Relaxed structures from a DFT study of gaseous BCl2(OiPr); name: dichloro(isopropoxy)borane

They can include metastable forms and fragments. An ion may have rearranged or come apart. Learned potentials proposed many of the starting structures.

The cation of BCl2(OiPr) (1 B, 3 C, 2 Cl, 7 H and 1 O atoms, charge +1, doublet), relaxed in ωB97X-D3(BJ):
14
pbc="F F F"
B 1.378 0.321 -1.765
Cl 2.492 1.48 -2.325
Cl 1.153 -1.247 -2.448
C 0.389 -1.041 1.069
C -0.41 0.026 -0.098
C -1.379 0.857 0.688
O 0.594 0.721 -0.635
H 0.876 -0.347 1.764
H 1.071 -1.648 0.462
H -0.468 -1.589 1.48
H -0.803 -0.775 -0.753
H -0.866 1.538 1.382
H -1.928 1.476 -0.047
H -2.101 0.229 1.225

The anion of BCl2(OiPr) (1 B, 3 C, 2 Cl, 7 H and 1 O atoms, charge -1, doublet), relaxed in ωB97X-D3(BJ):
14
pbc="F F F"
B 1.281 0.134 -1.818
Cl 2.755 1.146 -2.34
Cl -0.159 0.345 -3.075
C 0.387 -0.912 1.39
C -0.139 -0.269 0.109
C -1.318 0.666 0.37
O 0.913 0.459 -0.493
H 0.752 -0.134 2.082
H 1.229 -1.582 1.153
H -0.4 -1.496 1.9
H -0.472 -1.07 -0.577
H -1.009 1.487 1.039
H -1.661 1.101 -0.58
H -2.158 0.125 0.841
